Trigonal Sc3Sn2N4 from first principles

This crystal was modelled from Sc3Zr2N4 (R-3m; itself a constructed crystal) by replacing Zr by Sn.

How was it computed?
r2SCAN: meta-GGA DFT, gave the structure
HSE06: hybrid DFT, relaxed for itself
PBEsol: plane-wave DFT, relaxed for itself

Computing times, on virtual CPUs of a shared AMD EPYC server
Method | k-points | One run
r2SCAN | 12×12×12 | 2.5 min on 1 CPU
PBEsol | 12×12×12 | 1.7 min on 1 CPU
HSE06 | 11×11×11 | 57 s on 16 CPUs
One run is the wall time to compute the 9-atom cell from scratch, at fixed geometry with those k-points, plus any analysis of its bands, orbitals and charges, which differs between methods.

An atom moved by 1.7 Å as the cell relaxed, so its bonds may not be those that it was built with. A machine-learned potential finds that this structure, once disturbed, distorts and gains at least 154 meV per atom. HSE06 tends to make a metal's bands too wide and its moments too large, so a GGA is often nearer to measurement. The density of states is a broadened average over interpolated bands, and can be 20% or more from the value at the Fermi level itself.

What does the calculation predict?
Property | Method and value
Formation energy (eV/atom) | r2SCAN gives −0.948, HSE06 gives −0.840, PBEsol gives −0.917
Volume per atom (Å³) | r2SCAN gives 16.73, HSE06 gives 16.95, PBEsol gives 15.84
Density of states at E_F (states/eV per atom) | r2SCAN gives 0.28, HSE06 gives 0.25, PBEsol gives 0.29
Highest phonon at Γ (cm⁻¹) | PBEsol gives 687

It has no band gap in r2SCAN, and the states at the Fermi level are mainly Sn p and N p. It has none in HSE06 either.

What is known of its stability?
At 0 K, PBEsol finds it unstable, with imaginary vibration at the zone centre (down to 195i cm⁻¹).

Where are the atoms?
data_Sc3Sn2N4
_symmetry_space_group_name_H-M 'R-3m'
_symmetry_Int_Tables_number 166
_cell_length_a 3.459
_cell_length_b 3.459
_cell_length_c 43.573
_cell_angle_alpha 90
_cell_angle_beta 90
_cell_angle_gamma 120
loop_
_atom_site_label
_atom_site_fract_x
_atom_site_fract_y
_atom_site_fract_z
N1 0 0 0.142
N2 0 0 0.3064
Sc1 0 0 0
Sc2 0 0 0.1929
Sn1 0 0 0.3945